Relaxed structures: Im-3m Li(110) on P-3m1 ThCu2P2(0001)

8 cells of Li(110) on 5 of ThCu2P2(0001), with [001] along [1-100]; the film is strained by +1.7% and −0.3% in the plane and +0.0% along its normal. The learned potential PET-MAD placed the film on the substrate, for up to three pairs of terminations. DFT then relaxed up to 6 Å on each side of the interface, with the rest of the substrate held and the rest of the film rigid, and the same atoms of each slab alone.

The interface (Cu40Li40P40Th20), relaxed in r2SCAN+rVV10:
140
Lattice="0 6.9245 0 -9.9946 -3.4622 0 0 0 50.4" pbc="T T F"
Cu -7.999 -2.31 7.627
Cu -6 1.153 7.627
Cu -2.003 1.153 7.627
Cu -4.002 4.615 7.627
Cu -0.004 4.615 7.627
P -6.001 -1.155 7.846
P -8 2.308 7.846
P -4.002 2.308 7.846
P -0.004 2.308 7.846
P -2.003 5.77 7.846
Th -8 0 9.633
Th -4.002 0 9.633
Th -0.004 0 9.633
Th -6.001 3.462 9.633
Th -2.003 3.462 9.633
P -7.997 -2.308 11.361
P -5.998 1.154 11.361
P -2.001 1.154 11.361
P -3.999 4.616 11.361
P -0.002 4.616 11.361
Cu -5.997 -1.154 12.001
Cu -7.996 2.308 12.001
Cu -3.998 2.308 12.001
Cu 0 2.308 12.001
Cu -1.999 5.77 12.001
Cu -7.996 -2.308 13.759
Cu -5.997 1.154 13.759
Cu -1.999 1.154 13.759
Cu -3.998 4.616 13.759
Cu 0 4.616 13.759
P -5.997 -1.154 14.376
P -7.996 2.308 14.376
P -3.998 2.308 14.376
P 0 2.308 14.376
P -1.999 5.77 14.376
Th -7.996 0 16.118
Th -3.998 0 16.118
Th 0 0 16.118
Th -5.997 3.462 16.118
Th -1.999 3.462 16.118
P -7.996 -2.308 17.86
P -5.997 1.154 17.86
P -1.999 1.154 17.86
P -3.998 4.616 17.86
P 0 4.616 17.86
Cu -5.997 -1.154 18.476
Cu -7.996 2.308 18.476
Cu -3.998 2.308 18.476
Cu 0 2.308 18.476
Cu -1.999 5.77 18.476
Cu -7.996 -2.308 20.235
Cu -5.997 1.154 20.235
Cu -1.999 1.154 20.235
Cu -3.998 4.616 20.235
Cu 0 4.616 20.235
P -5.997 -1.154 20.851
P -7.996 2.308 20.851
P -3.998 2.308 20.851
P 0 2.308 20.851
P -1.999 5.77 20.851
Th -7.996 0 22.593
Th -3.998 0 22.593
Th 0 0 22.593
Th -5.997 3.462 22.593
Th -1.999 3.462 22.593
P -7.996 -2.308 24.335
P -5.997 1.154 24.335
P -1.999 1.154 24.335
P -3.998 4.616 24.335
P 0 4.616 24.335
Cu -5.997 -1.154 24.951
Cu -7.996 2.308 24.951
Cu -3.998 2.308 24.951
Cu 0 2.308 24.951
Cu -1.999 5.77 24.951
Cu -7.975 -2.305 26.721
Cu -9.971 1.167 26.716
Cu -5.979 1.167 26.716
Cu -1.976 1.161 26.716
Cu -3.981 4.623 26.716
P -9.975 -1.152 27.318
P -5.975 -1.152 27.32
P -7.974 2.322 27.328
P -3.985 2.318 27.321
P -1.971 5.781 27.321
Th -7.975 0.002 29.038
Th -3.973 0.008 29.035
Th -1.982 3.47 29.033
Th -9.969 3.469 29.085
Th -5.981 3.469 29.087
P -9.97 1.134 30.928
P -5.982 1.133 30.928
P -7.975 -2.291 30.954
P -2.015 1.178 30.954
P -3.941 4.64 30.952
Cu -9.984 -1.152 31.246
Cu -5.965 -1.155 31.261
Cu -7.977 2.294 31.322
Cu -4.029 2.327 31.291
Cu -1.928 5.79 31.291
Li -7.978 -0.133 32.602
Li -3.863 0.005 32.558
Li -2.083 3.462 32.553
Li -1.025 0.811 33.165
Li -4.887 4.27 33.174
Li -9.934 1.672 33.293
Li -6.016 1.672 33.29
Li -7.945 4.028 33.316
Li -3.222 1.784 35.24
Li -2.756 5.244 35.254
Li -5.498 -0.279 35.457
Li -7.985 1.707 35.533
Li -0.495 3.199 35.477
Li -8.003 -1.632 35.719
Li -0.403 -0.034 35.791
Li -5.582 3.43 35.789
Li -5.466 -1.777 38.065
Li -7.965 -0.046 38.065
Li -2.967 -0.046 38.065
Li -5.466 1.685 38.065
Li -0.469 1.685 38.065
Li -7.965 3.416 38.065
Li -2.967 3.416 38.065
Li -0.469 5.148 38.065
Li -7.967 -1.774 40.482
Li -5.468 -0.043 40.482
Li -0.471 -0.043 40.482
Li -7.967 1.688 40.482
Li -2.97 1.688 40.482
Li -5.468 3.419 40.482
Li -0.471 3.419 40.482
Li -2.97 5.15 40.482
Li -5.476 -1.773 42.847
Li -7.974 -0.042 42.847
Li -2.977 -0.042 42.847
Li -5.476 1.69 42.847
Li -0.478 1.69 42.847
Li -7.974 3.421 42.847
Li -2.977 3.421 42.847
Li -0.478 5.152 42.847

The strained slab of Im-3m Li(110) alone (Li40), relaxed in r2SCAN+rVV10:
40
Lattice="0 6.9245 0 -9.9946 -3.4622 0 0 0 23.04" pbc="T T F"
Li -5.465 -1.785 6.741
Li -7.964 -0.054 6.741
Li -2.967 -0.054 6.741
Li -5.465 1.677 6.741
Li -0.468 1.677 6.741
Li -7.964 3.408 6.741
Li -2.967 3.408 6.741
Li -0.468 5.139 6.741
Li -7.956 -1.787 9.104
Li -5.457 -0.056 9.104
Li -0.46 -0.056 9.104
Li -7.956 1.675 9.104
Li -2.959 1.675 9.104
Li -5.457 3.406 9.104
Li -0.46 3.406 9.104
Li -2.959 5.137 9.104
Li -5.454 -1.79 11.517
Li -7.953 -0.059 11.517
Li -2.956 -0.059 11.517
Li -5.454 1.672 11.517
Li -0.457 1.672 11.517
Li -7.953 3.403 11.517
Li -2.956 3.403 11.517
Li -0.457 5.134 11.517
Li -7.955 -1.788 13.935
Li -5.456 -0.057 13.935
Li -0.459 -0.057 13.935
Li -7.955 1.674 13.935
Li -2.958 1.674 13.935
Li -5.456 3.405 13.935
Li -0.459 3.406 13.935
Li -2.958 5.137 13.935
Li -5.464 -1.786 16.299
Li -7.963 -0.055 16.299
Li -2.965 -0.055 16.299
Li -5.464 1.676 16.299
Li -0.467 1.676 16.299
Li -7.963 3.407 16.299
Li -2.965 3.407 16.299
Li -0.467 5.138 16.299
